Relaxed crystal structures

GaPO4 (P3121), relaxed in PBEsol:
{"group": "P3_121", "cell": {"a": 4.922, "c": 11.109}, "sites": [["Ga", "3a", 0.457, 0, "1/3"], ["P", "3b", 0.4573, 0, "5/6"], ["O", "6c", 0.4063, 0.318, 0.3916], ["O", "6c", 0.4086, 0.274, 0.8714]]}

Ga2B4O9 (C2/m), relaxed in r2SCAN:
{"group": "C2/m", "cell": {"a": 5.811, "b": 7.927, "c": 7.229, "beta": 99.02}, "sites": [["Ga", "4g", 0, 0.1817, 0], ["B", "4i", 0.1427, 0, 0.6662], ["B", "4i", 0.4307, 0, 0.1978], ["O", "2c", 0, 0, 0.5], ["O", "4i", 0.0559, 0, 0.8325], ["O", "4i", 0.3762, 0, 0.6673], ["O", "8j", 0.1608, 0.347, 0.8691]]}

Ga2SiO5 (P21/m), relaxed in r2SCAN:
{"group": "P2_1/m", "cell": {"a": 4.569, "b": 5.931, "c": 7.035, "beta": 95.39}, "sites": [["Ga", "2a", 0, 0, 0], ["Ga", "2e", 0.5526, 0.75, 0.2778], ["Si", "2e", 0.5405, 0.25, 0.2588], ["O", "4f", 0.7293, 0.0222, 0.2151], ["O", "2e", 0.2452, 0.25, 0.1071], ["O", "2e", 0.1988, 0.75, 0.1321], ["O", "2e", 0.4448, 0.25, 0.4685]]}

Ga2BO3(BO3) (P1), relaxed in r2SCAN:
{"group": "P1", "cell": {"a": 4.503, "b": 5.682, "c": 11.397, "alpha": 77.42, "beta": 102.9, "gamma": 89.97}, "sites": [["Ga", "1a", 0, 0, 0], ["Ga", "1a", -0.0003, 0.5005, -0.0004], ["Ga", "1a", 0.6019, 0.6692, 0.1855], ["Ga", "1a", 0.3956, 0.3299, 0.8149], ["B", "1a", 0.5852, 0.1986, 0.1185], ["B", "1a", 0.4143, 0.8012, 0.8833], ["B", "1a", 0.758, 0.6271, 0.4525], ["B", "1a", 0.3167, 0.5604, 0.5553], ["O", "1a", 0.7446, -0.019, 0.1319], ["O", "1a", 0.7443, 0.4045, 0.1315], ["O", "1a", 0.2566, 1.0184, 0.8707], ["O", "1a", 0.2569, 0.5952, 0.8703], ["O", "1a", 0.2746, 0.2143, 0.0822], ["O", "1a", 0.725, 0.7862, 0.9179], ["O", "1a", 0.2087, 0.7101, 0.0911], ["O", "1a", 0.7902, 0.2905, 0.9072], ["O", "1a", 0.5931, 0.5944, 0.3428], ["O", "1a", 0.276, 0.3901, 0.6534], ["O", "1a", 0.0666, 0.6673, 0.4666], ["O", "1a", 0.6116, 0.6199, 0.5467]]}

Ga2Si4O11 (P1), relaxed in r2SCAN:
{"group": "P1", "cell": {"a": 5.375, "b": 5.747, "c": 7.711, "alpha": 90.82, "beta": 93.76, "gamma": 78.38}, "sites": [["Ga", "1a", 0.26, 0.902, 0.038], ["Ga", "1a", 0.7128, 0.085, 0.9508], ["Si", "1a", 0.9286, 0.1774, 0.3419], ["Si", "1a", 0.0464, 0.797, 0.648], ["Si", "1a", 0.3757, 0.379, 0.2401], ["Si", "1a", 0.5981, 0.608, 0.7487], ["O", "1a", 0.9429, 0.0427, 0.1516], ["O", "1a", 0.0263, 0.9217, 0.8414], ["O", "1a", 0.4078, 0.1706, 0.0875], ["O", "1a", 0.5509, 0.8319, 0.8882], ["O", "1a", 0.3471, 0.6373, 0.1649], ["O", "1a", 0.6914, 0.3602, 0.8414], ["O", "1a", 0.1293, 0.3526, 0.3432], ["O", "1a", 0.8111, 0.6609, 0.6227], ["O", "1a", 0.6387, 0.3118, 0.3634], ["O", "1a", 0.3225, 0.6237, 0.6435], ["O", "1a", 0.0191, -0.0084, 0.4975]]}

Ga2Si4O11 (P-1), relaxed in r2SCAN:
{"group": "P-1", "cell": {"a": 4.949, "b": 5.595, "c": 7.24, "alpha": 102.93, "beta": 91.81, "gamma": 101.03}, "sites": [["Ga", "2i", 0.0102, 0.277, 0.5854], ["Si", "2i", 0.2311, 0.208, 0.9477], ["Si", "2i", 0.4831, 0.1887, 0.3038], ["O", "1a", 0, 0, 0], ["O", "2i", 0.0889, 0.3723, 0.8353], ["O", "2i", 0.2222, 0.0905, 0.4239], ["O", "2i", 0.2553, 0.6276, 0.5536], ["O", "2i", 0.3953, 0.3463, 0.1554], ["O", "2i", 0.435, 0.0668, 0.8091]]}
